Relaxed structures: Fm-3m CaO(100) on C2/m Y2Si2O7(110)

7 cells of CaO(100) on 3 of Y2Si2O7(110), with [001] along [001]; the film is strained by +0.5% and −1.9% in the plane and +0.6% along its normal. The learned potential PET-MAD placed the film on the substrate, for up to three pairs of terminations. DFT then relaxed up to 6 Å on each side of the interface, with the rest of the substrate held and the rest of the film rigid, and the same atoms of each slab alone.

The interface (56 Ca, 140 O, 24 Si and 24 Y atoms), relaxed in r2SCAN+rVV10:
244
Lattice="4.7177 0 0 -2.0977 16.8168 0 0 0 53.76" pbc="T T F"
O 4.326 2.728 7.183
O 3.627 8.333 7.183
O 2.928 13.939 7.183
O 2.838 0.401 7.444
O 2.138 6.006 7.444
O 1.439 11.612 7.444
Y 1.137 4.125 7.795
Y 0.437 9.73 7.795
Y -0.262 15.336 7.795
Si 3.5 1.703 8.127
Si 2.801 7.308 8.127
Si 2.102 12.914 8.127
O 2.367 2.684 8.854
O 1.668 8.289 8.854
O 0.969 13.895 8.854
O 4.453 1.182 9.384
O 3.753 6.787 9.384
O 3.054 12.393 9.384
O 0.442 4.527 9.796
O -0.257 10.133 9.796
O -0.957 15.739 9.796
Si 0.263 0.114 10.503
Si -0.436 5.719 10.503
Si -1.135 11.325 10.503
Y 1.892 3.091 10.997
Y 1.193 8.697 10.997
Y 0.493 14.303 10.997
O 3.042 5.031 11.296
O 2.343 10.637 11.296
O 1.643 16.242 11.296
O 1.179 1.02 11.503
O 0.48 6.625 11.503
O -0.219 12.231 11.503
O 3.34 2.363 12.647
O 2.641 7.969 12.647
O 1.942 13.575 12.647
O 0.746 4.017 12.677
O 0.047 9.623 12.677
O -0.652 15.228 12.677
Y 2.62 0.287 13.076
Y 1.921 5.892 13.076
Y 1.222 11.498 13.076
Si 4.264 3.363 13.548
Si 3.565 8.968 13.548
Si 2.866 14.574 13.548
O 3.34 4.506 14.257
O 2.641 10.112 14.257
O 1.942 15.717 14.257
O 0.261 2.48 14.723
O -0.438 8.086 14.723
O -1.137 13.691 14.723
O 1.9 0.454 15.189
O 1.201 6.06 15.189
O 0.502 11.666 15.189
Si 0.976 1.598 15.898
Si 0.277 7.204 15.898
Si -0.423 12.809 15.898
Y 2.62 4.674 16.37
Y 1.921 10.28 16.37
Y 1.222 15.885 16.37
O 4.494 0.944 16.769
O 1.9 2.597 16.799
O 3.795 6.549 16.769
O 1.201 8.203 16.799
O 3.095 12.155 16.769
O 0.502 13.809 16.799
O 4.039 3.926 18.031
O 3.34 9.532 18.031
O 2.641 15.137 18.031
O 1.445 5.58 18.06
O 0.746 11.185 18.06
O 0.047 16.791 18.06
Y 3.319 1.849 18.459
Y 2.62 7.455 18.459
Y 1.921 13.06 18.459
Si 0.246 4.925 18.932
Si -0.453 10.531 18.932
Si -1.153 16.136 18.932
O 0.021 0.463 19.64
O -0.678 6.069 19.64
O -1.378 11.675 19.64
O 0.96 4.043 20.106
O 0.261 9.649 20.106
O -0.438 15.254 20.106
O 2.599 2.017 20.573
O 1.9 7.623 20.573
O 1.201 13.228 20.573
Si 1.675 3.161 21.281
Si 0.976 8.766 21.281
Si 0.277 14.372 21.281
Y 4.019 0.631 21.754
Y 3.319 6.237 21.754
Y 2.62 11.842 21.754
O 0.475 2.506 22.152
O 2.599 4.16 22.182
O -0.224 8.112 22.152
O 1.9 9.765 22.182
O -0.923 13.717 22.152
O 1.201 15.371 22.182
O 0.041 5.52 23.336
O -0.645 11.101 23.252
O -1.391 16.721 23.373
O 2.851 1.546 23.481
O 1.527 12.687 23.54
O 2.19 7.127 23.555
Y 4.081 3.407 23.796
Y 3.358 9.06 23.843
Y 2.65 14.643 23.875
Si 1.656 0.836 24.331
Si 0.918 6.474 24.322
Si 0.261 11.995 24.263
O 0.035 7.649 25.038
O -0.598 13.148 25.024
O 0.765 1.97 25.101
O 0.728 10.83 25.329
O 0.276 16.549 25.316
O 1.415 5.475 25.524
O 3.511 3.871 25.846
O 2.853 9.51 26.051
O 2.187 14.909 26.072
Si 2.405 4.794 26.618
Si 1.629 10.435 26.645
Si 1.09 16.003 26.642
Y -0.72 7.961 27.113
Y -1.13 13.438 27.114
Y -0.154 2.485 27.151
O 3.862 0.444 27.407
O 3.197 5.95 27.425
O 2.07 11.819 27.358
O 1.611 3.723 27.533
O 0.8 9.423 27.609
O 0.048 15.183 27.559
O -0.604 12.798 29.342
O 4.085 3.033 29.384
O -0.734 7.966 29.437
Ca 3.989 5.526 29.645
Ca -0.564 10.398 29.666
Ca 1.755 12.698 29.726
Ca 3.974 0.602 29.766
Ca 1.714 3.164 29.777
Ca 1.659 8.014 29.792
Ca -0.455 15.258 29.788
O 1.612 0.798 29.922
O 1.598 5.632 29.95
O 1.935 15.064 29.929
O 1.819 10.374 30.014
Ca 1.619 0.749 32.19
O 3.976 0.774 32.199
Ca 4.024 3.139 32.194
O 1.666 3.161 32.172
O 4.016 5.547 32.151
Ca 1.664 5.559 32.17
Ca -0.658 7.953 32.179
O 1.701 7.965 32.163
O -0.583 10.359 32.15
Ca 1.769 10.368 32.204
Ca -0.567 12.764 32.194
O 1.789 12.754 32.169
O -0.494 15.122 32.206
Ca 1.86 15.144 32.191
O 1.613 0.747 34.576
Ca 3.971 0.747 34.576
Ca 1.65 3.149 34.576
O 4.009 3.149 34.576
Ca -0.672 5.552 34.576
O 1.687 5.552 34.576
O -0.634 7.954 34.576
Ca 1.724 7.954 34.576
Ca -0.597 10.357 34.576
O 1.762 10.357 34.576
O -0.56 12.759 34.576
Ca 1.799 12.759 34.576
Ca -0.522 15.161 34.576
O 1.836 15.161 34.576
Ca 1.613 0.747 36.986
O 3.971 0.747 36.986
O 1.65 3.149 36.986
Ca 4.009 3.149 36.986
O -0.672 5.552 36.986
Ca 1.687 5.552 36.986
Ca -0.634 7.954 36.986
O 1.724 7.954 36.986
O -0.597 10.357 36.986
Ca 1.762 10.357 36.986
Ca -0.56 12.759 36.986
O 1.799 12.759 36.986
O -0.522 15.161 36.986
Ca 1.836 15.161 36.986
O 1.613 0.747 39.397
Ca 3.971 0.747 39.397
Ca 1.65 3.149 39.397
O 4.009 3.149 39.397
Ca -0.672 5.552 39.397
O 1.687 5.552 39.397
O -0.634 7.954 39.397
Ca 1.724 7.954 39.397
Ca -0.597 10.357 39.397
O 1.762 10.357 39.397
O -0.56 12.759 39.397
Ca 1.799 12.759 39.397
Ca -0.522 15.161 39.397
O 1.836 15.161 39.397
Ca 1.613 0.747 41.807
O 3.971 0.747 41.807
O 1.65 3.149 41.807
Ca 4.009 3.149 41.807
O -0.672 5.552 41.807
Ca 1.687 5.552 41.807
Ca -0.634 7.954 41.807
O 1.724 7.954 41.807
O -0.597 10.357 41.807
Ca 1.762 10.357 41.807
Ca -0.56 12.759 41.807
O 1.799 12.759 41.807
O -0.522 15.161 41.807
Ca 1.836 15.161 41.807
O 1.612 0.746 44.194
Ca 3.972 0.747 44.205
Ca 1.65 3.149 44.205
O 4.008 3.149 44.194
Ca -0.671 5.551 44.205
O 1.687 5.551 44.194
O -0.635 7.953 44.194
Ca 1.725 7.954 44.205
Ca -0.596 10.356 44.205
O 1.761 10.356 44.194
O -0.56 12.758 44.194
Ca 1.8 12.759 44.205
Ca -0.522 15.161 44.205
O 1.836 15.161 44.194
O 3.971 0.744 46.548
O 1.649 3.146 46.548
O -0.672 5.548 46.548
O 1.724 7.951 46.548
O -0.597 10.353 46.548
O 1.799 12.756 46.548
O -0.523 15.158 46.548
Ca 1.613 0.745 46.581
Ca 4.01 3.147 46.581
Ca 1.688 5.549 46.581
Ca -0.633 7.952 46.581
Ca 1.763 10.354 46.581
Ca -0.559 12.757 46.581
Ca 1.837 15.159 46.581

The strained slab of Fm-3m CaO(100) alone (56 Ca and 56 O atoms), relaxed in r2SCAN+rVV10:
112
Lattice="4.7177 0 0 -2.0977 16.8168 0 0 0 30.24" pbc="T T F"
Ca 3.971 0.754 6.74
Ca 1.65 3.157 6.74
Ca -0.672 5.559 6.74
Ca 1.724 7.962 6.74
Ca -0.597 10.364 6.74
Ca 1.799 12.767 6.74
Ca -0.522 15.169 6.74
O 1.612 0.754 6.763
O 4.008 3.157 6.763
O 1.687 5.559 6.763
O -0.635 7.961 6.763
O 1.761 10.364 6.763
O -0.56 12.766 6.763
O 1.836 15.169 6.763
Ca 1.612 0.755 9.11
O 3.971 0.755 9.1
O 1.65 3.157 9.1
Ca 4.008 3.157 9.11
O -0.672 5.56 9.1
Ca 1.687 5.56 9.11
Ca -0.635 7.962 9.11
O 1.724 7.962 9.1
O -0.597 10.364 9.1
Ca 1.761 10.364 9.11
Ca -0.56 12.767 9.11
O 1.799 12.767 9.1
O -0.523 15.169 9.1
Ca 1.836 15.169 9.11
O 1.612 0.755 11.505
Ca 3.971 0.755 11.505
Ca 1.65 3.158 11.505
O 4.008 3.158 11.505
Ca -0.672 5.56 11.505
O 1.687 5.56 11.505
O -0.635 7.963 11.505
Ca 1.724 7.963 11.505
Ca -0.597 10.365 11.505
O 1.761 10.365 11.505
O -0.56 12.768 11.505
Ca 1.799 12.768 11.505
Ca -0.523 15.17 11.505
O 1.836 15.17 11.505
Ca 1.612 0.755 13.915
O 3.971 0.755 13.915
O 1.65 3.158 13.915
Ca 4.008 3.158 13.915
O -0.672 5.56 13.915
Ca 1.687 5.56 13.915
Ca -0.635 7.963 13.915
O 1.724 7.963 13.915
O -0.597 10.365 13.915
Ca 1.761 10.365 13.915
Ca -0.56 12.768 13.915
O 1.799 12.768 13.915
O -0.523 15.17 13.915
Ca 1.836 15.17 13.915
O 1.612 0.755 16.325
Ca 3.971 0.755 16.325
Ca 1.65 3.158 16.325
O 4.008 3.158 16.325
Ca -0.672 5.56 16.325
O 1.687 5.56 16.325
O -0.635 7.963 16.325
Ca 1.724 7.963 16.325
Ca -0.597 10.365 16.325
O 1.761 10.365 16.325
O -0.56 12.768 16.325
Ca 1.799 12.768 16.325
Ca -0.523 15.17 16.325
O 1.836 15.17 16.325
Ca 1.612 0.755 18.736
O 3.971 0.755 18.736
O 1.65 3.158 18.736
Ca 4.008 3.158 18.736
O -0.672 5.56 18.736
Ca 1.687 5.56 18.736
Ca -0.635 7.963 18.736
O 1.724 7.963 18.736
O -0.597 10.365 18.736
Ca 1.761 10.365 18.736
Ca -0.56 12.768 18.736
O 1.799 12.768 18.736
O -0.523 15.17 18.736
Ca 1.836 15.17 18.736
O 1.612 0.755 21.123
Ca 3.972 0.755 21.134
Ca 1.65 3.158 21.134
O 4.008 3.157 21.123
Ca -0.671 5.56 21.134
O 1.686 5.56 21.123
O -0.635 7.962 21.123
Ca 1.725 7.962 21.134
Ca -0.597 10.365 21.134
O 1.761 10.364 21.123
O -0.56 12.767 21.123
Ca 1.799 12.767 21.134
Ca -0.522 15.17 21.134
O 1.836 15.169 21.123
Ca 1.613 0.753 23.51
O 3.971 0.752 23.477
O 1.649 3.155 23.477
Ca 4.009 3.155 23.51
O -0.672 5.557 23.477
Ca 1.688 5.558 23.51
Ca -0.634 7.96 23.51
O 1.724 7.96 23.477
O -0.598 10.362 23.477
Ca 1.762 10.363 23.51
Ca -0.559 12.765 23.51
O 1.798 12.764 23.477
O -0.523 15.167 23.477
Ca 1.837 15.168 23.51
